Relaxed structures from a DFT study of an adlayer of CO on Ru/Si-terminated CsCl-type RuSi(110)

They can include metastable forms and reference structures, such as a clean host or a free molecule. Learned potentials proposed many of the starting structures, and made any amorphous part.

A slab (CORu32Si32), relaxed in rev-vdW-DF2 with the first 32 atoms held:
66
Lattice="10.1525 0 0 -3.3842 9.5719 0 0 0 22.5" pbc="T T F"
Ru 0.846 1.196 6
Si 3.384 1.196 6
Ru 5.922 1.196 6
Si 8.46 1.196 6
Si 0 3.59 6
Ru 2.538 3.59 6
Si 5.076 3.59 6
Ru 7.614 3.59 6
Ru -0.846 5.982 6
Si 1.692 5.982 6
Ru 4.23 5.982 6
Si 6.768 5.982 6
Si -1.692 8.375 6
Ru 0.846 8.375 6
Si 3.384 8.375 6
Ru 5.922 8.375 6
Si 0 0 8.072
Ru 2.538 0 8.072
Si 5.076 0 8.072
Ru 7.614 0 8.072
Ru -0.846 2.393 8.072
Si 1.692 2.393 8.072
Ru 4.23 2.393 8.072
Si 6.768 2.393 8.072
Si -1.692 4.786 8.072
Ru 0.846 4.786 8.072
Si 3.384 4.786 8.072
Ru 5.922 4.786 8.072
Ru -2.538 7.179 8.072
Si 0 7.179 8.072
Ru 2.538 7.179 8.072
Si 5.076 7.179 8.072
Ru 0.838 1.195 10.094
Ru 5.924 1.195 10.081
Ru 2.537 3.59 10.081
Ru 7.623 3.59 10.094
Ru -0.901 6.021 10.14
Ru 4.228 5.99 10.094
Ru 5.977 8.336 10.139
Ru 0.848 8.367 10.094
Si 3.387 1.2 10.174
Si 8.459 1.2 10.183
Si 0.002 3.586 10.183
Si 5.074 3.586 10.174
Si 1.696 5.982 10.183
Si 6.748 5.954 10.173
Si -1.672 8.404 10.174
Si 3.38 8.376 10.183
Ru 2.548 0.013 12.12
Ru 7.613 0.001 12.113
Ru -0.846 2.393 12.137
Ru 4.23 2.393 12.113
Ru 0.847 4.786 12.113
Ru 5.914 4.773 12.12
Ru 2.539 7.179 12.137
Si -0.006 0.021 12.242
Si 8.466 4.766 12.244
Si 0.022 7.18 12.242
Si 5.056 7.178 12.243
Si 5.089 0.01 12.287
Si 1.698 2.408 12.287
Si 6.763 2.378 12.287
Si 3.371 4.776 12.286
Ru -2.538 7.18 12.342
C -2.533 7.186 14.233
O -2.53 7.191 15.388

A slab (CORu32Si32), relaxed in rev-vdW-DF2 with the first 32 atoms held:
66
Lattice="10.1525 0 0 -3.3842 9.5719 0 0 0 22.5" pbc="T T F"
Ru 0.846 1.196 6
Si 3.384 1.196 6
Ru 5.922 1.196 6
Si 8.46 1.196 6
Si 0 3.59 6
Ru 2.538 3.59 6
Si 5.076 3.59 6
Ru 7.614 3.59 6
Ru -0.846 5.982 6
Si 1.692 5.982 6
Ru 4.23 5.982 6
Si 6.768 5.982 6
Si -1.692 8.375 6
Ru 0.846 8.375 6
Si 3.384 8.375 6
Ru 5.922 8.375 6
Si 0 0 8.072
Ru 2.538 0 8.072
Si 5.076 0 8.072
Ru 7.614 0 8.072
Ru -0.846 2.393 8.072
Si 1.692 2.393 8.072
Ru 4.23 2.393 8.072
Si 6.768 2.393 8.072
Si -1.692 4.786 8.072
Ru 0.846 4.786 8.072
Si 3.384 4.786 8.072
Ru 5.922 4.786 8.072
Ru -2.538 7.179 8.072
Si 0 7.179 8.072
Ru 2.538 7.179 8.072
Si 5.076 7.179 8.072
Ru 0.834 1.18 10.06
Ru 5.922 1.195 10.094
Ru 2.55 3.606 10.06
Ru 7.613 3.59 10.094
Ru -0.848 5.982 10.094
Ru 4.233 5.987 10.098
Ru 0.847 8.375 10.094
Ru 5.919 8.37 10.098
Si 3.371 1.206 10.18
Si 8.463 1.193 10.18
Si 0.013 3.58 10.18
Si 5.073 3.593 10.18
Si 1.697 5.981 10.18
Si 6.764 5.985 10.188
Si -1.696 8.377 10.18
Si 3.388 8.372 10.188
Ru 2.53 0.017 12.124
Ru 7.622 0.007 12.132
Ru -0.827 2.391 12.124
Ru 4.211 2.396 12.124
Ru 0.855 4.769 12.125
Ru 5.916 4.779 12.132
Ru -2.534 7.188 12.132
Ru 2.534 7.17 12.132
Si 8.45 4.793 12.236
Si 5.076 7.179 12.249
Si 1.703 9.565 12.236
Si 0.023 0.032 12.289
Si 6.768 2.393 12.274
Si 3.361 4.754 12.289
Si 0 7.179 12.274
Si 1.692 2.393 12.544
C 1.688 2.389 14.434
O 1.685 2.385 15.586

A slab (C4O4Ru32Si32), relaxed in rev-vdW-DF2 with the first 32 atoms held:
72
Lattice="10.1525 0 0 -3.3842 9.5719 0 0 0 22.5" pbc="T T F"
Ru 0.846 1.196 6
Si 3.384 1.196 6
Ru 5.922 1.196 6
Si 8.46 1.196 6
Si 0 3.59 6
Ru 2.538 3.59 6
Si 5.076 3.59 6
Ru 7.614 3.59 6
Ru -0.846 5.982 6
Si 1.692 5.982 6
Ru 4.23 5.982 6
Si 6.768 5.982 6
Si -1.692 8.375 6
Ru 0.846 8.375 6
Si 3.384 8.375 6
Ru 5.922 8.375 6
Si 0 0 8.072
Ru 2.538 0 8.072
Si 5.076 0 8.072
Ru 7.614 0 8.072
Ru -0.846 2.393 8.072
Si 1.692 2.393 8.072
Ru 4.23 2.393 8.072
Si 6.768 2.393 8.072
Si -1.692 4.786 8.072
Ru 0.846 4.786 8.072
Si 3.384 4.786 8.072
Ru 5.922 4.786 8.072
Ru -2.538 7.179 8.072
Si 0 7.179 8.072
Ru 2.538 7.179 8.072
Si 5.076 7.179 8.072
Ru 0.904 1.155 10.135
Ru 5.98 1.155 10.135
Ru 2.478 3.631 10.136
Ru 7.555 3.631 10.136
Ru -0.788 5.941 10.135
Ru 4.288 5.941 10.135
Ru 0.786 8.417 10.135
Ru 5.863 8.417 10.136
Si 3.401 1.221 10.164
Si 8.477 1.221 10.164
Si -0.019 3.564 10.165
Si 5.058 3.564 10.165
Si 1.709 6.007 10.164
Si 6.785 6.007 10.164
Si -1.711 8.35 10.165
Si 3.366 8.35 10.165
Ru 4.229 2.392 12.097
Ru 9.305 2.392 12.097
Ru 2.536 7.177 12.097
Ru 7.613 7.177 12.097
Si 1.691 2.392 12.243
Si 6.768 2.392 12.243
Si 3.38 4.785 12.243
Si 8.457 4.785 12.243
Si -0.001 7.178 12.243
Si 5.075 7.178 12.243
Si 1.688 9.571 12.243
Si 6.764 9.571 12.243
Ru 0.843 4.784 12.35
Ru 5.919 4.784 12.35
Ru -0.849 9.569 12.35
Ru 4.227 9.57 12.35
C 0.826 4.778 14.249
C 5.902 4.779 14.249
C -0.866 9.565 14.249
C 4.21 9.565 14.249
O 0.81 4.773 15.402
O 5.887 4.773 15.402
O -0.882 9.56 15.402
O 4.195 9.56 15.402

A slab (C4O4Ru32Si32), relaxed in rev-vdW-DF2 with the first 32 atoms held:
72
Lattice="10.1525 0 0 -3.3842 9.5719 0 0 0 22.5" pbc="T T F"
Ru 0.846 1.196 6
Si 3.384 1.196 6
Ru 5.922 1.196 6
Si 8.46 1.196 6
Si 0 3.59 6
Ru 2.538 3.59 6
Si 5.076 3.59 6
Ru 7.614 3.59 6
Ru -0.846 5.982 6
Si 1.692 5.982 6
Ru 4.23 5.982 6
Si 6.768 5.982 6
Si -1.692 8.375 6
Ru 0.846 8.375 6
Si 3.384 8.375 6
Ru 5.922 8.375 6
Si 0 0 8.072
Ru 2.538 0 8.072
Si 5.076 0 8.072
Ru 7.614 0 8.072
Ru -0.846 2.393 8.072
Si 1.692 2.393 8.072
Ru 4.23 2.393 8.072
Si 6.768 2.393 8.072
Si -1.692 4.786 8.072
Ru 0.846 4.786 8.072
Si 3.384 4.786 8.072
Ru 5.922 4.786 8.072
Ru -2.538 7.179 8.072
Si 0 7.179 8.072
Ru 2.538 7.179 8.072
Si 5.076 7.179 8.072
Ru 0.839 1.186 10.061
Ru 5.988 1.152 10.138
Ru 2.545 3.6 10.06
Ru 7.548 3.634 10.138
Ru -0.91 6.03 10.138
Ru 0.909 8.328 10.138
Si 3.378 1.201 10.158
Si 8.484 1.231 10.173
Si 0.006 3.585 10.158
Si 5.053 3.555 10.173
Si 1.668 5.948 10.173
Ru 4.231 5.984 10.176
Si 6.764 5.986 10.181
Si -1.668 8.409 10.173
Si 3.388 8.372 10.181
Ru 5.921 8.374 10.176
Ru 2.558 0.043 12.098
Ru -0.815 2.427 12.098
Ru 4.199 2.358 12.098
Ru 0.826 4.743 12.098
Si 0.05 0.072 12.19
Si 6.768 2.393 12.204
Si 3.334 4.714 12.19
Si 0 7.179 12.206
Si 5.076 7.179 12.205
Si 5.063 0.008 12.305
Ru 7.637 0.015 12.345
Si -1.679 4.778 12.305
Ru 5.899 4.771 12.345
Ru -2.526 7.204 12.345
Ru 2.526 7.153 12.344
Si 1.692 2.393 12.491
C 7.773 0.083 14.237
C 5.762 4.704 14.237
C 2.525 6.987 14.236
C -2.526 7.371 14.236
O 7.857 0.132 15.387
O 5.677 4.655 15.387
O 2.517 6.882 15.385
O -2.519 7.477 15.385

A slab (C4O4Ru32Si32), relaxed in rev-vdW-DF2 with the first 32 atoms held:
72
Lattice="10.1525 0 0 -3.3842 9.5719 0 0 0 22.5" pbc="T T F"
Ru 0.846 1.196 6
Si 3.384 1.196 6
Ru 5.922 1.196 6
Si 8.46 1.196 6
Si 0 3.59 6
Ru 2.538 3.59 6
Si 5.076 3.59 6
Ru 7.614 3.59 6
Ru -0.846 5.982 6
Si 1.692 5.982 6
Ru 4.23 5.982 6
Si 6.768 5.982 6
Si -1.692 8.375 6
Ru 0.846 8.375 6
Si 3.384 8.375 6
Ru 5.922 8.375 6
Si 0 0 8.072
Ru 2.538 0 8.072
Si 5.076 0 8.072
Ru 7.614 0 8.072
Ru -0.846 2.393 8.072
Si 1.692 2.393 8.072
Ru 4.23 2.393 8.072
Si 6.768 2.393 8.072
Si -1.692 4.786 8.072
Ru 0.846 4.786 8.072
Si 3.384 4.786 8.072
Ru 5.922 4.786 8.072
Ru -2.538 7.179 8.072
Si 0 7.179 8.072
Ru 2.538 7.179 8.072
Si 5.076 7.179 8.072
Ru 0.846 1.197 10.103
Ru 7.614 3.59 10.103
Ru 4.23 5.983 10.103
Ru 0.846 8.376 10.103
Si 3.369 1.175 10.157
Ru 5.922 1.196 10.169
Si 8.475 1.218 10.157
Si -0.015 3.568 10.157
Ru 2.538 3.59 10.169
Si 5.091 3.611 10.157
Ru -0.846 5.982 10.169
Si 1.707 6.004 10.157
Si 6.753 5.961 10.157
Si -1.677 8.397 10.157
Si 3.369 8.354 10.157
Ru 5.922 8.375 10.169
Ru 2.537 0.001 12.122
Ru 9.305 2.394 12.122
Ru 5.921 4.787 12.122
Ru 2.537 7.18 12.122
Si 0.014 0.021 12.225
Si 1.677 2.373 12.225
Si 6.782 2.414 12.225
Si 3.398 4.807 12.225
Si 8.445 4.765 12.225
Si 0.014 7.2 12.225
Si 5.061 7.158 12.225
Si 1.677 9.552 12.225
Ru 7.615 -0.001 12.321
Ru 4.231 2.392 12.321
Ru 0.846 4.785 12.321
Ru -2.538 7.178 12.321
C 7.605 0.005 14.21
C 4.219 2.399 14.21
C 0.835 4.792 14.21
C 7.605 7.183 14.21
O 7.598 0.009 15.365
O 4.211 2.404 15.365
O 0.826 4.796 15.365
O 7.598 7.187 15.366

A slab (C4O4Ru32Si32), relaxed in rev-vdW-DF2 with the first 32 atoms held:
72
Lattice="10.1525 0 0 -3.3842 9.5719 0 0 0 22.5" pbc="T T F"
Ru 0.846 1.196 6
Si 3.384 1.196 6
Ru 5.922 1.196 6
Si 8.46 1.196 6
Si 0 3.59 6
Ru 2.538 3.59 6
Si 5.076 3.59 6
Ru 7.614 3.59 6
Ru -0.846 5.982 6
Si 1.692 5.982 6
Ru 4.23 5.982 6
Si 6.768 5.982 6
Si -1.692 8.375 6
Ru 0.846 8.375 6
Si 3.384 8.375 6
Ru 5.922 8.375 6
Si 0 0 8.072
Ru 2.538 0 8.072
Si 5.076 0 8.072
Ru 7.614 0 8.072
Ru -0.846 2.393 8.072
Si 1.692 2.393 8.072
Ru 4.23 2.393 8.072
Si 6.768 2.393 8.072
Si -1.692 4.786 8.072
Ru 0.846 4.786 8.072
Si 3.384 4.786 8.072
Ru 5.922 4.786 8.072
Ru -2.538 7.179 8.072
Si 0 7.179 8.072
Ru 2.538 7.179 8.072
Si 5.076 7.179 8.072
Ru 0.844 1.198 10.088
Ru 5.849 1.242 10.131
Si 8.459 1.194 10.149
Ru 7.617 3.587 10.088
Ru 4.178 6.024 10.146
Ru 0.903 8.34 10.145
Ru 5.989 8.322 10.131
Si 3.362 1.176 10.161
Si -0.022 3.558 10.171
Ru 2.533 3.598 10.171
Si 5.092 3.616 10.162
Ru -0.837 5.981 10.171
Si 1.693 5.984 10.171
Si 6.756 5.954 10.161
Si -1.673 8.4 10.162
Si 3.405 8.405 10.166
Ru 2.535 -0.001 12.111
Ru 7.635 0.03 12.076
Ru 9.285 2.36 12.112
Ru 5.925 4.782 12.111
Si 5.096 0.023 12.226
Si 1.656 2.353 12.205
Si 8.435 4.738 12.205
Si 3.395 4.798 12.22
Si 0.009 7.193 12.22
Si 5.093 7.205 12.226
Ru 4.215 2.406 12.335
Si 6.772 2.382 12.317
Ru 0.828 4.763 12.33
Ru -2.521 7.17 12.334
Si 6.756 9.571 12.318
Ru 2.55 7.194 12.357
C 4.17 2.422 14.226
C 0.754 4.65 14.219
C -2.482 7.13 14.226
C 2.62 7.295 14.259
O 4.14 2.429 15.38
O 0.709 4.581 15.371
O -2.459 7.103 15.38
O 2.668 7.365 15.409

A slab (C8O8Ru32Si32), relaxed in rev-vdW-DF2 with the first 32 atoms held:
80
Lattice="10.1525 0 0 -3.3842 9.5719 0 0 0 22.5" pbc="T T F"
Ru 0.846 1.196 6
Si 3.384 1.196 6
Ru 5.922 1.196 6
Si 8.46 1.196 6
Si 0 3.59 6
Ru 2.538 3.59 6
Si 5.076 3.59 6
Ru 7.614 3.59 6
Ru -0.846 5.982 6
Si 1.692 5.982 6
Ru 4.23 5.982 6
Si 6.768 5.982 6
Si -1.692 8.375 6
Ru 0.846 8.375 6
Si 3.384 8.375 6
Ru 5.922 8.375 6
Si 0 0 8.072
Ru 2.538 0 8.072
Si 5.076 0 8.072
Ru 7.614 0 8.072
Ru -0.846 2.393 8.072
Si 1.692 2.393 8.072
Ru 4.23 2.393 8.072
Si 6.768 2.393 8.072
Si -1.692 4.786 8.072
Ru 0.846 4.786 8.072
Si 3.384 4.786 8.072
Ru 5.922 4.786 8.072
Ru -2.538 7.179 8.072
Si 0 7.179 8.072
Ru 2.538 7.179 8.072
Si 5.076 7.179 8.072
Si 3.384 1.196 10.147
Si 8.46 1.196 10.148
Si 0 3.59 10.147
Si 5.076 3.589 10.147
Si 1.692 5.982 10.147
Si 6.768 5.982 10.147
Si -1.692 8.375 10.148
Si 3.384 8.375 10.147
Ru 0.819 1.215 10.17
Ru 5.949 1.177 10.17
Ru 2.565 3.57 10.17
Ru 7.588 3.608 10.17
Ru -0.82 5.964 10.17
Ru 4.203 6.001 10.17
Ru 0.819 8.394 10.17
Ru 5.949 8.356 10.169
Si 0 0 12.195
Si 5.076 0 12.195
Si 1.692 2.393 12.195
Si 6.768 2.393 12.196
Si -1.692 4.786 12.196
Si 3.384 4.786 12.195
Si 0 7.179 12.196
Si 5.076 7.179 12.195
Ru 2.452 0.06 12.307
Ru 4.316 2.332 12.307
Ru 9.221 2.454 12.307
Ru 0.932 4.726 12.307
Ru 5.836 4.846 12.307
Ru -2.453 7.118 12.308
Ru 2.453 7.24 12.307
Ru 4.316 9.511 12.307
C 7.412 0.145 14.181
C -0.641 2.25 14.181
C 4.025 2.538 14.18
C 6.125 4.643 14.181
C 0.644 4.931 14.181
C 2.743 7.036 14.181
C 7.409 7.324 14.181
C -0.644 9.429 14.181
O 7.22 0.283 15.31
O -0.446 2.114 15.31
O 3.83 2.676 15.309
O 6.317 4.507 15.311
O 0.452 5.068 15.31
O 2.938 6.9 15.31
O 7.214 7.462 15.31
O -0.452 9.293 15.311

A slab (C8O8Ru32Si32), relaxed in rev-vdW-DF2 with the first 32 atoms held:
80
Lattice="10.1525 0 0 -3.3842 9.5719 0 0 0 22.5" pbc="T T F"
Ru 0.846 1.196 6
Si 3.384 1.196 6
Ru 5.922 1.196 6
Si 8.46 1.196 6
Si 0 3.59 6
Ru 2.538 3.59 6
Si 5.076 3.59 6
Ru 7.614 3.59 6
Ru -0.846 5.982 6
Si 1.692 5.982 6
Ru 4.23 5.982 6
Si 6.768 5.982 6
Si -1.692 8.375 6
Ru 0.846 8.375 6
Si 3.384 8.375 6
Ru 5.922 8.375 6
Si 0 0 8.072
Ru 2.538 0 8.072
Si 5.076 0 8.072
Ru 7.614 0 8.072
Ru -0.846 2.393 8.072
Si 1.692 2.393 8.072
Ru 4.23 2.393 8.072
Si 6.768 2.393 8.072
Si -1.692 4.786 8.072
Ru 0.846 4.786 8.072
Si 3.384 4.786 8.072
Ru 5.922 4.786 8.072
Ru -2.538 7.179 8.072
Si 0 7.179 8.072
Ru 2.538 7.179 8.072
Si 5.076 7.179 8.072
Si 3.384 1.196 10.147
Si 8.46 1.196 10.147
Si 0 3.589 10.147
Si 5.076 3.589 10.147
Si 1.692 5.982 10.147
Si 6.768 5.982 10.147
Si -1.692 8.375 10.148
Si 3.384 8.375 10.148
Ru 0.873 1.177 10.169
Ru 5.895 1.215 10.169
Ru 2.511 3.608 10.169
Ru 7.641 3.57 10.169
Ru -0.873 6.001 10.169
Ru 4.257 5.963 10.169
Ru 0.873 8.356 10.169
Ru 5.895 8.394 10.169
Si -0.001 -0.001 12.194
Si 5.076 0.001 12.195
Si 1.692 2.394 12.194
Si 6.768 2.393 12.195
Si -1.692 4.785 12.194
Si 3.385 4.786 12.195
Si 0 7.179 12.194
Si 5.076 7.178 12.195
Ru 7.529 0.06 12.307
Ru -0.761 2.332 12.308
Ru 4.144 2.453 12.307
Ru 6.007 4.725 12.307
Ru 0.761 4.846 12.308
Ru 2.624 7.118 12.307
Ru 7.529 7.239 12.307
Ru -0.761 9.511 12.307
C 2.333 0.144 14.181
C 4.428 2.252 14.182
C 9.108 2.533 14.182
C 1.046 4.646 14.182
C 5.724 4.926 14.182
C -2.335 7.035 14.181
C 2.336 7.323 14.181
C 4.431 9.429 14.181
O 2.138 0.28 15.31
O 4.615 2.117 15.312
O 8.92 2.666 15.313
O 1.235 4.513 15.312
O 5.537 5.059 15.313
O -2.141 6.899 15.31
O 2.143 7.46 15.31
O 4.621 9.293 15.311

A slab (C9O9Ru32Si32), relaxed in rev-vdW-DF2 with the first 32 atoms held:
82
Lattice="10.1525 0 0 -3.3842 9.5719 0 0 0 22.5" pbc="T T F"
Ru 0.846 1.196 6
Si 3.384 1.196 6
Ru 5.922 1.196 6
Si 8.46 1.196 6
Si 0 3.59 6
Ru 2.538 3.59 6
Si 5.076 3.59 6
Ru 7.614 3.59 6
Ru -0.846 5.982 6
Si 1.692 5.982 6
Ru 4.23 5.982 6
Si 6.768 5.982 6
Si -1.692 8.375 6
Ru 0.846 8.375 6
Si 3.384 8.375 6
Ru 5.922 8.375 6
Si 0 0 8.072
Ru 2.538 0 8.072
Si 5.076 0 8.072
Ru 7.614 0 8.072
Ru -0.846 2.393 8.072
Si 1.692 2.393 8.072
Ru 4.23 2.393 8.072
Si 6.768 2.393 8.072
Si -1.692 4.786 8.072
Ru 0.846 4.786 8.072
Si 3.384 4.786 8.072
Ru 5.922 4.786 8.072
Ru -2.538 7.179 8.072
Si 0 7.179 8.072
Ru 2.538 7.179 8.072
Si 5.076 7.179 8.072
Si 3.383 1.183 10.143
Si 8.46 1.197 10.138
Si 0.001 3.602 10.143
Si 5.077 3.588 10.138
Ru -0.851 5.964 10.138
Si 6.78 5.985 10.146
Ru 0.851 8.394 10.137
Si 3.372 8.373 10.146
Ru 0.846 1.195 10.17
Ru 5.927 1.197 10.178
Ru 2.538 3.591 10.171
Ru 7.61 3.589 10.179
Si 1.659 6.011 10.153
Ru 4.221 5.987 10.169
Si -1.659 8.347 10.153
Ru 5.931 8.37 10.169
Si 10.125 0.018 12.163
Si 1.692 2.391 12.156
Si 6.768 2.393 12.159
Si -1.651 4.83 12.18
Si 3.413 4.769 12.162
Si 5.075 7.178 12.161
Si 1.651 9.529 12.18
Ru -0.843 2.412 12.313
Ru 4.228 2.373 12.313
Ru 0.86 4.812 12.315
Ru 5.908 4.805 12.31
Ru -2.498 7.166 12.31
Ru 2.495 7.192 12.31
Ru -0.86 9.544 12.316
Ru 4.244 9.553 12.309
Si -0.001 7.177 12.701
C 7.428 0.097 14.198
C 2.196 0.264 14.167
C 4.322 2.304 14.212
C 9.214 2.485 14.212
C 1.199 4.512 14.164
C 6.112 4.689 14.198
C 2.912 6.959 14.154
C 7.229 7.405 14.15
C -0.01 7.164 14.621
O 7.28 0.173 15.341
O 1.973 0.458 15.285
O 1.429 4.312 15.279
O 6.263 4.614 15.34
O 3.184 6.808 15.267
O 6.949 7.559 15.262
O 4.392 2.245 15.362
O 9.144 2.547 15.362
O -0.018 7.153 15.766

A slab (C9O9Ru32Si32), relaxed in rev-vdW-DF2 with the first 32 atoms held:
82
Lattice="10.1525 0 0 -3.3842 9.5719 0 0 0 22.5" pbc="T T F"
Ru 0.846 1.196 6
Si 3.384 1.196 6
Ru 5.922 1.196 6
Si 8.46 1.196 6
Si 0 3.59 6
Ru 2.538 3.59 6
Si 5.076 3.59 6
Ru 7.614 3.59 6
Ru -0.846 5.982 6
Si 1.692 5.982 6
Ru 4.23 5.982 6
Si 6.768 5.982 6
Si -1.692 8.375 6
Ru 0.846 8.375 6
Si 3.384 8.375 6
Ru 5.922 8.375 6
Si 0 0 8.072
Ru 2.538 0 8.072
Si 5.076 0 8.072
Ru 7.614 0 8.072
Ru -0.846 2.393 8.072
Si 1.692 2.393 8.072
Ru 4.23 2.393 8.072
Si 6.768 2.393 8.072
Si -1.692 4.786 8.072
Ru 0.846 4.786 8.072
Si 3.384 4.786 8.072
Ru 5.922 4.786 8.072
Ru -2.538 7.179 8.072
Si 0 7.179 8.072
Ru 2.538 7.179 8.072
Si 5.076 7.179 8.072
Si 3.383 1.198 10.138
Si 8.459 1.183 10.143
Si 0.001 3.588 10.138
Si 5.078 3.603 10.143
Si 1.704 5.985 10.146
Ru 4.227 5.963 10.137
Si -1.704 8.373 10.146
Ru 5.925 8.395 10.138
Ru 0.852 1.196 10.179
Ru 5.921 1.196 10.171
Ru 2.532 3.59 10.178
Ru 7.616 3.59 10.171
Ru -0.856 5.989 10.169
Si 6.736 6.012 10.153
Si 3.417 8.346 10.153
Ru 0.857 8.369 10.168
Si 5.047 0.016 12.163
Si 1.692 2.393 12.159
Si 6.768 2.394 12.155
Si -1.663 4.77 12.163
Si 3.428 4.827 12.18
Si 0.001 7.179 12.162
Si 6.725 9.53 12.18
Ru 4.229 2.417 12.314
Ru 9.307 2.369 12.314
Ru 0.827 4.807 12.309
Ru 5.943 4.812 12.317
Ru 2.584 7.16 12.309
Ru 7.57 7.198 12.309
Ru 4.209 9.547 12.317
Ru -0.827 9.551 12.309
Si 5.077 7.18 12.7
C -2.155 6.958 14.149
C 2.334 0.106 14.195
C 7.264 0.267 14.168
C -0.768 2.317 14.214
C 4.153 2.468 14.214
C 6.268 4.523 14.169
C 1.047 4.681 14.195
C 2.16 7.397 14.151
C 5.081 7.185 14.621
O 2.171 0.187 15.335
O 7.039 0.463 15.285
O 6.491 4.329 15.287
O 1.209 4.599 15.335
O -1.875 6.805 15.261
O 1.884 7.549 15.263
O -0.709 2.268 15.365
O 4.094 2.515 15.366
O 5.084 7.19 15.766

A slab (C9O9Ru32Si32), relaxed in rev-vdW-DF2 with the first 32 atoms held:
82
Lattice="10.1525 0 0 -3.3842 9.5719 0 0 0 22.5" pbc="T T F"
Ru 0.846 1.196 6
Si 3.384 1.196 6
Ru 5.922 1.196 6
Si 8.46 1.196 6
Si 0 3.59 6
Ru 2.538 3.59 6
Si 5.076 3.59 6
Ru 7.614 3.59 6
Ru -0.846 5.982 6
Si 1.692 5.982 6
Ru 4.23 5.982 6
Si 6.768 5.982 6
Si -1.692 8.375 6
Ru 0.846 8.375 6
Si 3.384 8.375 6
Ru 5.922 8.375 6
Si 0 0 8.072
Ru 2.538 0 8.072
Si 5.076 0 8.072
Ru 7.614 0 8.072
Ru -0.846 2.393 8.072
Si 1.692 2.393 8.072
Ru 4.23 2.393 8.072
Si 6.768 2.393 8.072
Si -1.692 4.786 8.072
Ru 0.846 4.786 8.072
Si 3.384 4.786 8.072
Ru 5.922 4.786 8.072
Ru -2.538 7.179 8.072
Si 0 7.179 8.072
Ru 2.538 7.179 8.072
Si 5.076 7.179 8.072
Si 3.384 1.184 10.144
Si 8.46 1.197 10.138
Si 0 3.602 10.144
Si 5.077 3.589 10.138
Ru -0.855 5.968 10.137
Si 6.78 5.987 10.145
Ru 0.855 8.39 10.137
Si 3.372 8.371 10.145
Ru 0.849 1.193 10.17
Ru 5.925 1.199 10.178
Ru 2.535 3.593 10.17
Ru 7.612 3.587 10.179
Si 1.657 6.008 10.153
Ru 4.224 5.985 10.169
Si -1.657 8.35 10.153
Ru 5.928 8.373 10.169
Si 10.125 0.019 12.162
Si 1.692 2.393 12.158
Si 6.768 2.393 12.159
Si -1.657 4.833 12.18
Si 3.412 4.767 12.162
Si 5.077 7.179 12.159
Si 1.657 9.525 12.18
Ru -0.835 2.402 12.312
Ru 4.219 2.385 12.312
Ru 0.843 4.817 12.313
Ru 5.922 4.801 12.311
Ru -2.505 7.181 12.312
Ru 2.506 7.177 12.312
Ru -0.843 9.542 12.313
Ru 4.231 9.557 12.311
Si 0 7.179 12.701
C 7.459 0.079 14.205
C 2.192 0.277 14.159
C 4.349 2.278 14.207
C 9.187 2.509 14.207
C 1.189 4.512 14.16
C 6.08 4.707 14.205
C 2.916 6.948 14.157
C 7.241 7.409 14.158
C 0.004 7.184 14.621
O 1.96 0.481 15.273
O 1.42 4.31 15.275
O 3.187 6.796 15.27
O 6.971 7.559 15.272
O 7.34 0.141 15.352
O 4.441 2.193 15.354
O 9.094 2.596 15.354
O 6.2 4.645 15.351
O 0.007 7.189 15.766

A slab (C9O9Ru32Si32), relaxed in rev-vdW-DF2 with the first 32 atoms held:
82
Lattice="10.1525 0 0 -3.3842 9.5719 0 0 0 22.5" pbc="T T F"
Ru 0.846 1.196 6
Si 3.384 1.196 6
Ru 5.922 1.196 6
Si 8.46 1.196 6
Si 0 3.59 6
Ru 2.538 3.59 6
Si 5.076 3.59 6
Ru 7.614 3.59 6
Ru -0.846 5.982 6
Si 1.692 5.982 6
Ru 4.23 5.982 6
Si 6.768 5.982 6
Si -1.692 8.375 6
Ru 0.846 8.375 6
Si 3.384 8.375 6
Ru 5.922 8.375 6
Si 0 0 8.072
Ru 2.538 0 8.072
Si 5.076 0 8.072
Ru 7.614 0 8.072
Ru -0.846 2.393 8.072
Si 1.692 2.393 8.072
Ru 4.23 2.393 8.072
Si 6.768 2.393 8.072
Si -1.692 4.786 8.072
Ru 0.846 4.786 8.072
Si 3.384 4.786 8.072
Ru 5.922 4.786 8.072
Ru -2.538 7.179 8.072
Si 0 7.179 8.072
Ru 2.538 7.179 8.072
Si 5.076 7.179 8.072
Si 3.384 1.184 10.144
Si 8.459 1.197 10.138
Si 0 3.602 10.144
Si 5.077 3.589 10.138
Ru -0.855 5.967 10.137
Si 6.78 5.987 10.145
Ru 0.855 8.391 10.137
Si 3.372 8.371 10.145
Ru 0.849 1.193 10.17
Ru 5.925 1.198 10.178
Ru 2.536 3.593 10.17
Ru 7.612 3.588 10.179
Si 1.657 6.008 10.153
Ru 4.224 5.986 10.169
Si -1.657 8.349 10.153
Ru 5.929 8.372 10.17
Si 10.125 0.02 12.162
Si 1.692 2.391 12.158
Si 6.768 2.392 12.159
Si -1.655 4.834 12.18
Si 3.413 4.768 12.162
Si 5.075 7.178 12.16
Si 1.657 9.526 12.18
Ru -0.837 2.403 12.312
Ru 4.221 2.383 12.312
Ru 0.847 4.815 12.313
Ru 5.92 4.802 12.311
Ru -2.504 7.179 12.312
Ru 2.502 7.18 12.312
Ru -0.845 9.542 12.314
Ru 4.233 9.556 12.311
Si -0.001 7.177 12.701
C 7.456 0.082 14.204
C 2.199 0.27 14.162
C 4.341 2.288 14.209
C 9.189 2.509 14.208
C 1.197 4.506 14.159
C 6.091 4.703 14.203
C 2.908 6.953 14.158
C 7.231 7.412 14.154
C -0.01 7.164 14.622
O 1.972 0.468 15.279
O 1.431 4.301 15.272
O 6.222 4.638 15.348
O 3.175 6.804 15.273
O 6.956 7.566 15.267
O 7.335 0.147 15.35
O 4.428 2.212 15.357
O 9.1 2.595 15.355
O -0.018 7.154 15.767
